Relaxed structures from a DFT study of AlCl2 adsorbed on Al/Sc-terminated Al3Sc(111)

They can include metastable forms and reference structures, such as a clean host or a free molecule. Learned potentials proposed many of the starting structures, and made any amorphous part.

A slab (Al49Cl2Sc16), relaxed in rev-vdW-DF2 with the first 32 atoms held:
67
Lattice="11.5808 0 0 -5.7904 10.0292 0 0 0 25" pbc="T T F"
Sc 0 0 6
Al 2.895 0 6
Sc 5.79 0 6
Al 8.686 0 6
Al -1.448 2.507 6
Al 1.448 2.507 6
Al 4.343 2.507 6
Al 7.238 2.507 6
Sc -2.895 5.015 6
Al 0 5.015 6
Sc 2.895 5.015 6
Al 5.79 5.015 6
Al -4.343 7.522 6
Al -1.448 7.522 6
Al 1.448 7.522 6
Al 4.343 7.522 6
Al 1.448 0.836 8.364
Al 4.343 0.836 8.364
Al 7.238 0.836 8.364
Al 10.133 0.836 8.364
Sc 0 3.343 8.364
Al 2.895 3.343 8.364
Sc 5.79 3.343 8.364
Al 8.686 3.343 8.364
Al -1.448 5.85 8.364
Al 1.448 5.85 8.364
Al 4.343 5.85 8.364
Al 7.238 5.85 8.364
Sc -2.895 8.358 8.364
Al 0 8.358 8.364
Sc 2.895 8.358 8.364
Al 5.79 8.358 8.364
Sc 2.892 1.673 10.71
Sc 8.681 1.68 10.716
Sc -0.008 6.688 10.713
Sc 5.793 6.685 10.714
Al -0.001 1.717 10.771
Al 5.784 1.719 10.775
Al -1.426 4.167 10.761
Al 1.439 4.174 10.786
Al 4.339 4.177 10.782
Al 7.205 4.163 10.768
Al -2.897 6.723 10.768
Al 2.893 6.723 10.818
Al -4.321 9.184 10.757
Al -1.479 9.181 10.763
Al 1.466 9.196 10.758
Al 4.315 9.194 10.758
Sc 0.004 0.005 13.061
Sc 5.784 0.005 13.068
Sc 8.682 5.009 13.058
Al -1.436 2.516 13.249
Al 1.412 2.497 13.213
Al 4.376 2.505 13.206
Al -0.045 4.959 13.177
Sc 2.892 5.029 13.234
Al 5.824 4.953 13.178
Al -1.489 7.54 13.238
Al 1.326 7.531 13.17
Al 4.473 7.527 13.182
Al -4.298 7.552 13.222
Al -2.903 10.015 13.248
Al 2.889 9.991 13.204
Al 7.228 2.509 13.265
Al 2.887 7.143 15.255
Cl 2.894 4.993 15.897
Cl 2.892 8.413 16.948

A slab (Al49Cl2Sc16), relaxed in rev-vdW-DF2 with the first 32 atoms held:
67
Lattice="11.5808 0 0 -5.7904 10.0292 0 0 0 25" pbc="T T F"
Sc 0 0 6
Al 2.895 0 6
Sc 5.79 0 6
Al 8.686 0 6
Al -1.448 2.507 6
Al 1.448 2.507 6
Al 4.343 2.507 6
Al 7.238 2.507 6
Sc -2.895 5.015 6
Al 0 5.015 6
Sc 2.895 5.015 6
Al 5.79 5.015 6
Al -4.343 7.522 6
Al -1.448 7.522 6
Al 1.448 7.522 6
Al 4.343 7.522 6
Al 1.448 0.836 8.364
Al 4.343 0.836 8.364
Al 7.238 0.836 8.364
Al 10.133 0.836 8.364
Sc 0 3.343 8.364
Al 2.895 3.343 8.364
Sc 5.79 3.343 8.364
Al 8.686 3.343 8.364
Al -1.448 5.85 8.364
Al 1.448 5.85 8.364
Al 4.343 5.85 8.364
Al 7.238 5.85 8.364
Sc -2.895 8.358 8.364
Al 0 8.358 8.364
Sc 2.895 8.358 8.364
Al 5.79 8.358 8.364
Sc 2.891 1.682 10.707
Sc 8.686 1.685 10.706
Sc -0.001 6.691 10.717
Al 2.908 6.707 10.749
Sc 5.787 6.686 10.704
Al -0.001 1.716 10.768
Al 5.788 1.678 10.803
Al -1.425 4.173 10.766
Al 1.42 4.169 10.769
Al 4.367 4.167 10.769
Al 7.205 4.164 10.775
Al -2.912 6.711 10.751
Al -4.321 9.183 10.764
Al -1.463 9.194 10.802
Al 1.456 9.197 10.799
Al 4.307 9.181 10.774
Sc -0.002 0.013 13.057
Sc -2.898 5.02 13.069
Sc 2.896 5.022 13.075
Al 1.555 7.531 13.142
Al 8.725 0.004 13.194
Al 7.231 2.547 13.216
Al 4.358 2.56 13.2
Al -0.006 5.017 13.213
Al -4.352 7.542 13.226
Al -1.555 7.521 13.152
Al 4.357 7.535 13.239
Al -2.951 10.028 13.184
Al -1.427 2.542 13.257
Al 1.429 2.529 13.263
Al 5.785 5.003 13.25
Sc 0 10.02 13.268
Al 0.014 7.843 15.275
Cl -0.01 10.002 15.912
Cl 0.037 6.592 16.984

A slab (Al49Cl2Sc16), relaxed in rev-vdW-DF2 with the first 32 atoms held:
67
Lattice="11.5808 0 0 -5.7904 10.0292 0 0 0 25" pbc="T T F"
Sc 0 0 6
Al 2.895 0 6
Sc 5.79 0 6
Al 8.686 0 6
Al -1.448 2.507 6
Al 1.448 2.507 6
Al 4.343 2.507 6
Al 7.238 2.507 6
Sc -2.895 5.015 6
Al 0 5.015 6
Sc 2.895 5.015 6
Al 5.79 5.015 6
Al -4.343 7.522 6
Al -1.448 7.522 6
Al 1.448 7.522 6
Al 4.343 7.522 6
Al 1.448 0.836 8.364
Al 4.343 0.836 8.364
Al 7.238 0.836 8.364
Al 10.133 0.836 8.364
Sc 0 3.343 8.364
Al 2.895 3.343 8.364
Sc 5.79 3.343 8.364
Al 8.686 3.343 8.364
Al -1.448 5.85 8.364
Al 1.448 5.85 8.364
Al 4.343 5.85 8.364
Al 7.238 5.85 8.364
Sc -2.895 8.358 8.364
Al 0 8.358 8.364
Sc 2.895 8.358 8.364
Al 5.79 8.358 8.364
Sc 2.889 1.67 10.712
Sc 8.688 1.67 10.715
Sc -0.005 6.689 10.711
Sc 5.788 6.692 10.712
Al -0.003 1.71 10.768
Al 5.799 1.695 10.757
Al -1.415 4.165 10.765
Al 1.437 4.18 10.79
Al 4.368 4.165 10.82
Al 7.222 4.16 10.757
Al -2.897 6.719 10.76
Al 2.889 6.695 10.79
Al -4.317 9.179 10.764
Al -1.477 9.178 10.76
Al 1.476 9.172 10.765
Al 4.309 9.177 10.768
Sc 11.573 0.004 13.055
Sc -2.89 5.018 13.06
Sc 0 10.023 13.06
Al 4.281 2.403 13.174
Al -1.438 2.527 13.247
Al 1.381 2.497 13.192
Al 7.215 2.52 13.212
Al -0.031 4.986 13.209
Sc 2.908 5.007 13.243
Al 5.849 5.121 13.174
Al -4.309 7.555 13.231
Al 1.457 7.563 13.209
Al 4.319 7.585 13.192
Al -2.906 9.984 13.231
Al 2.884 10.011 13.247
Al -1.456 7.527 13.259
Al 4.749 3.946 15.252
Cl 2.887 5.019 15.901
Cl 5.852 3.316 16.945

A slab (Al49Cl2Sc16), relaxed in rev-vdW-DF2 with the first 32 atoms held:
67
Lattice="11.5808 0 0 -5.7904 10.0292 0 0 0 25" pbc="T T F"
Sc 0 0 6
Al 2.895 0 6
Sc 5.79 0 6
Al 8.686 0 6
Al -1.448 2.507 6
Al 1.448 2.507 6
Al 4.343 2.507 6
Al 7.238 2.507 6
Sc -2.895 5.015 6
Al 0 5.015 6
Sc 2.895 5.015 6
Al 5.79 5.015 6
Al -4.343 7.522 6
Al -1.448 7.522 6
Al 1.448 7.522 6
Al 4.343 7.522 6
Al 1.448 0.836 8.364
Al 4.343 0.836 8.364
Al 7.238 0.836 8.364
Al 10.133 0.836 8.364
Sc 0 3.343 8.364
Al 2.895 3.343 8.364
Sc 5.79 3.343 8.364
Al 8.686 3.343 8.364
Al -1.448 5.85 8.364
Al 1.448 5.85 8.364
Al 4.343 5.85 8.364
Al 7.238 5.85 8.364
Sc -2.895 8.358 8.364
Al 0 8.358 8.364
Sc 2.895 8.358 8.364
Al 5.79 8.358 8.364
Sc 2.887 1.671 10.698
Sc 8.683 1.688 10.695
Sc -0.016 6.678 10.664
Al 2.921 6.65 10.742
Sc 5.798 6.685 10.694
Al 1.425 9.242 10.742
Al -0.001 1.716 10.77
Al -1.445 4.161 10.76
Al 1.444 4.168 10.811
Al 7.187 4.156 10.795
Al -2.913 6.705 10.761
Al -4.313 9.179 10.765
Al -1.462 9.199 10.812
Al 4.297 9.172 10.78
Al 5.777 1.686 10.86
Al 4.341 4.17 10.851
Al 1.61 7.625 12.843
Sc 0.019 0.015 13.053
Sc 8.662 5.004 13.096
Al 8.743 0.024 13.218
Al -1.436 2.519 13.242
Al 1.435 2.504 13.234
Al -0.071 4.969 13.153
Al -4.337 7.543 13.229
Al -1.518 7.488 13.154
Al 4.399 7.571 13.219
Al -2.913 10.012 13.218
Al 4.336 2.522 13.284
Al 7.216 2.5 13.271
Al 5.76 5.003 13.255
Sc 2.814 5.094 13.376
Sc 0.025 9.93 13.38
Al 0.465 6.966 14.992
Cl 2.097 5.771 16.022
Cl 0.252 8.984 16.019
